Relaxed structures from a DFT study of these cases:
- the sublimation Al2(C4H7O3)2(Me)4(s) → Al2(C4H7O3)2(Me)4(g) (C4H7O3 has SMILES COC(=O)C(C)[O-]); molecular crystal, 2 formula units per primitive cell, hypothetical packing copied from the Ga analogue
- the sublimation 1/2 Al2(C4H7O3)2(Me)4(s) → AlC6H13O3(g) (C4H7O3 has SMILES COC(=O)C(C)[O-]); molecular crystal, 2 formula units per primitive cell, hypothetical packing copied from the Ga analogue
- gaseous Al2(C4H7O3)2(Me)4 in the saturated vapor over solid Al2(C4H7O3)2(Me)4 (C4H7O3 has SMILES COC(=O)C(C)[O-]); molecular crystal, 2 formula units per primitive cell, hypothetical packing copied from the Ga analogue
- gaseous AlC6H13O3 in the saturated vapor over solid Al2(C4H7O3)2(Me)4 (C4H7O3 has SMILES COC(=O)C(C)[O-]); molecular crystal, 2 formula units per primitive cell, hypothetical packing copied from the Ga analogue
- gaseous Al2(C4H7O3)2(Me)4 (C4H7O3 has SMILES COC(=O)C(C)[O-]); 2 formula units per primitive cell, hypothetical packing copied from the Ga analogue
- gaseous AlC6H13O3, the monomer of Al2(C4H7O3)2(Me)4 (C4H7O3 has SMILES COC(=O)C(C)[O-]); 2 formula units per primitive cell, hypothetical packing copied from the Ga analogue

They can include metastable forms, forms that only their symmetry keeps from distorting, and reference structures, such as a clean host or a free molecule. Many lattices were held, and may come from another functional.

The crystal (AlC6H13O3), relaxed in rev-vdW-DF2 with the lattice free:
{"group": "P2_1/c", "cell": {"a": 7.93, "b": 8.125, "c": 12.734, "beta": 92.42}, "sites": [["Al", "4e", 0.4136, 0.1009, 0.0811], ["C", "4e", 0.0948, 0.1582, 0.7989], ["C", "4e", 0.1491, 0.637, 0.6002], ["C", "4e", 0.1797, 0.7061, 0.9312], ["C", "4e", 0.2711, 0.7168, 0.527], ["C", "4e", 0.3258, 0.182, 0.5344], ["C", "4e", 0.4955, 0.561, 0.2733], ["H", "4e", 0.0307, 0.0787, 0.74], ["H", "4e", 0.0954, 0.6072, 0.956], ["H", "4e", 0.1048, 0.7006, 0.3873], ["H", "4e", 0.158, 0.2388, 0.2616], ["H", "4e", 0.1844, 0.0864, 0.8484], ["H", "4e", 0.2079, 0.1467, 0.5714], ["H", "4e", 0.2733, 0.6522, 0.8798], ["H", "4e", 0.3015, 0.1739, 0.4485], ["H", "4e", 0.3399, 0.6857, 0.0724], ["H", "4e", 0.3705, 0.6189, 0.2587], ["H", "4e", 0.4196, 0.0854, 0.5551], ["H", "4e", 0.4218, 0.1077, 0.2878], ["H", "4e", 0.4785, 0.072, 0.7575], ["O", "4e", 0.029, 0.734, 0.6341], ["O", "4e", 0.1659, 0.0099, 0.1255], ["O", "4e", 0.3832, 0.5898, 0.4992]]}

A free molecule (2 Al, 12 C, 26 H and 6 O atoms), relaxed in rev-vdW-DF2:
46
pbc="F F F"
H -2.469 4.08 2.965
H -4.028 3.558 3.716
H -3.88 3.71 1.921
H 2.469 -4.08 -2.965
H 4.028 -3.558 -3.716
H 3.88 -3.71 -1.921
H -3.528 -0.564 0.954
H -3.572 -0.526 2.748
H -2.587 -1.751 1.897
H 3.528 0.564 -0.954
H 3.572 0.526 -2.748
H 2.587 1.751 -1.897
H -1.148 0.069 2.807
H 1.148 -0.069 -2.807
H 0.908 3.576 1.035
H 2.22 2.527 0.463
H 1.311 2.09 1.912
H -1.615 1.366 -2.278
H -0.106 2.197 -2.688
H -1.382 3.064 -1.82
H -0.908 -3.576 -1.035
H -2.22 -2.527 -0.463
H -1.311 -2.09 -1.912
H 1.615 -1.366 2.278
H 0.106 -2.197 2.688
H 1.382 -3.064 1.82
O -1.723 2.466 1.004
O 1.723 -2.466 -1.004
O -2.981 2.05 2.837
O 2.981 -2.05 -2.837
C -2.149 1.689 1.862
C 2.149 -1.689 -1.862
O -0.909 0.059 0.746
O 0.909 -0.059 -0.746
C -3.363 3.454 2.855
C 3.363 -3.454 -2.855
C -2.937 -0.71 1.87
C 2.937 0.71 -1.87
C -1.731 0.231 1.874
C 1.731 -0.231 -1.874
C 1.207 2.523 0.899
C -0.871 2.09 -1.897
C -1.207 -2.523 -0.899
C 0.871 -2.09 1.897
Al -0.112 1.499 -0.17
Al 0.112 -1.499 0.17

A free molecule (1 Al, 6 C, 13 H and 3 O atoms), relaxed in rev-vdW-DF2:
23
pbc="F F F"
H -3.2 0.689 -0.964
H -4.134 0.726 0.584
H -3.215 -0.755 0.105
H 1.208 -0.171 -3.497
H 2.674 0.558 -2.831
H 1.145 1.444 -2.757
H 2.718 -2.461 -0.561
H 1.223 -2.933 -1.379
H 1.226 -2.637 0.374
H 0.286 -0.477 2.659
H -0.656 0.975 3.143
H 1.135 1.016 3.135
H 0.177 2.213 1.161
O -0.729 -0.179 -0.597
O -2.117 0.884 0.824
O 1.435 0.701 0.499
C -0.911 0.558 0.399
Al 1.227 -0.381 -0.912
C -3.246 0.341 0.076
C 1.59 0.44 -2.662
C 1.63 -2.279 -0.588
C 0.246 0.622 2.624
C 0.286 1.104 1.164

A free molecule (1 Al, 6 C, 13 H and 3 O atoms), relaxed in rev-vdW-DF2:
23
pbc="F F F"
H -0.883 2.972 1.4
H -2.365 2.596 2.366
H -2.326 2.278 0.587
H 0.072 0.11 -3.488
H -0.901 -1.083 -2.598
H 0.645 -1.555 -3.32
H 3.603 0.007 -1.57
H 3.134 1.01 -0.189
H 2.781 1.549 -1.847
H -1.763 -2.036 0.504
H -1.824 -1.691 2.267
H -0.771 -2.994 1.632
H 0.547 -0.959 2.235
O -0.153 0.935 -0.115
O -1.278 0.957 1.836
O 0.864 -1.411 0.234
C -0.49 0.374 0.952
Al 1.075 -0.265 -1.125
C -1.744 2.301 1.516
C 0.131 -0.738 -2.784
C 2.806 0.666 -1.185
C -1.174 -1.993 1.433
C 0.012 -1.029 1.26
